Relaxed structures: I41/a SrZnF4(001) on I-42m Cu2WS4(001)

1 cell of SrZnF4(001) on 1 of Cu2WS4(001), with [010] along [100]; the film is strained by −0.5% and −0.5% in the plane and +0.3% along its normal. The learned potential PET-MAD placed the film on the substrate, for up to three pairs of terminations. DFT then relaxed up to 6 Å on each side of the interface, with the rest of the substrate held and the rest of the film rigid, and the same atoms of each slab alone.

The interface (8 Cu, 28 F, 16 S, 7 Sr, 4 W and 7 Zn atoms), relaxed in r2SCAN+rVV10:
70
Lattice="5.3975 0 0 0 5.3975 0 0 0 53.76" pbc="T T F"
S 1.407 1.408 7.386
S 3.988 3.987 7.386
Cu 2.697 0 8.685
Cu 0 2.694 8.689
W 2.698 2.698 8.673
S 3.982 1.41 9.972
S 1.409 3.984 9.972
S 1.288 1.288 12.504
S 4.109 4.109 12.504
W 0 0 13.793
Cu 2.699 0 13.793
Cu 0 2.699 13.793
S 4.109 1.288 15.081
S 1.288 4.109 15.081
S 1.411 1.411 17.556
S 3.987 3.987 17.556
Cu 2.699 0 18.845
Cu 0 2.699 18.845
W 2.699 2.699 18.845
S 3.987 1.411 20.134
S 1.411 3.987 20.134
S 1.295 1.272 22.641
S 4.109 4.1 22.64
Cu 0.003 2.686 23.927
W 0.003 5.385 23.93
Cu 2.702 5.384 23.942
S 4.109 1.288 25.208
S 1.293 4.082 25.208
F 1.639 1.435 27.05
F 3.759 3.916 27.048
Zn 2.695 2.68 28.003
Sr 5.391 5.38 27.998
F 4.052 1.733 28.992
F 1.327 3.621 28.983
F 1.328 0.876 29.907
F 4.054 4.478 29.902
Sr 5.393 2.68 30.887
Zn 2.695 5.38 30.909
F 3.606 1.344 31.906
F 1.788 4.011 31.901
F 0.921 1.316 32.77
F 4.471 4.043 32.769
Sr 2.696 2.682 33.79
Zn 5.393 5.379 33.795
F 4.059 0.911 34.818
F 1.337 4.456 34.813
F 1.337 1.757 35.667
F 4.062 3.61 35.661
Zn 5.394 2.68 36.685
Sr 2.696 5.378 36.689
F 4.471 1.342 37.708
F 0.92 4.017 37.71
F 1.772 1.344 38.562
F 3.62 4.015 38.562
Zn 2.694 2.68 39.588
Sr 5.395 5.38 39.583
F 4.036 1.757 40.606
F 1.36 3.609 40.611
F 1.328 0.889 41.48
F 4.073 4.479 41.486
Sr 5.392 2.678 42.504
Zn 2.693 5.375 42.47
F 3.572 1.357 43.469
F 1.822 3.992 43.468
F 0.922 1.341 44.43
F 4.475 4.003 44.436
Sr 2.695 2.675 45.388
Zn 5.395 5.375 45.448
F 4.122 1.029 46.357
F 1.272 4.324 46.357

The strained slab of I41/a SrZnF4(001) alone (28 F, 7 Sr and 7 Zn atoms), relaxed in r2SCAN+rVV10:
42
Lattice="5.3975 0 0 0 5.3975 0 0 0 33.6" pbc="T T F"
F 1.657 1.38 7.136
F 3.759 3.931 7.131
Zn 2.696 2.669 8.043
Sr 5.387 5.373 8.099
F 1.319 3.589 9.043
F 4.053 1.743 9.07
F 1.306 0.844 10.023
F 4.07 4.491 10.014
Sr 5.393 2.675 10.984
Zn 2.698 5.378 11.016
F 3.603 1.347 12.007
F 1.797 3.996 11.997
F 0.923 1.312 12.882
F 4.472 4.038 12.881
Sr 2.697 2.677 13.902
Zn 5.394 5.375 13.907
F 4.06 0.906 14.93
F 1.338 4.451 14.925
F 1.338 1.753 15.778
F 4.063 3.605 15.773
Zn 5.395 2.676 16.797
Sr 2.697 5.373 16.801
F 4.473 1.338 17.82
F 0.921 4.012 17.821
F 1.773 1.34 18.674
F 3.621 4.011 18.674
Zn 2.696 2.676 19.7
Sr 5.396 5.376 19.695
F 4.037 1.753 20.718
F 1.362 3.605 20.722
F 1.329 0.884 21.591
F 4.074 4.474 21.598
Sr 5.393 2.673 22.615
Zn 2.694 5.371 22.582
F 3.573 1.352 23.581
F 1.823 3.987 23.58
F 0.924 1.337 24.541
F 4.476 3.998 24.547
Sr 2.696 2.671 25.5
Zn 5.397 5.37 25.559
F 4.123 1.025 26.469
F 1.273 4.319 26.468
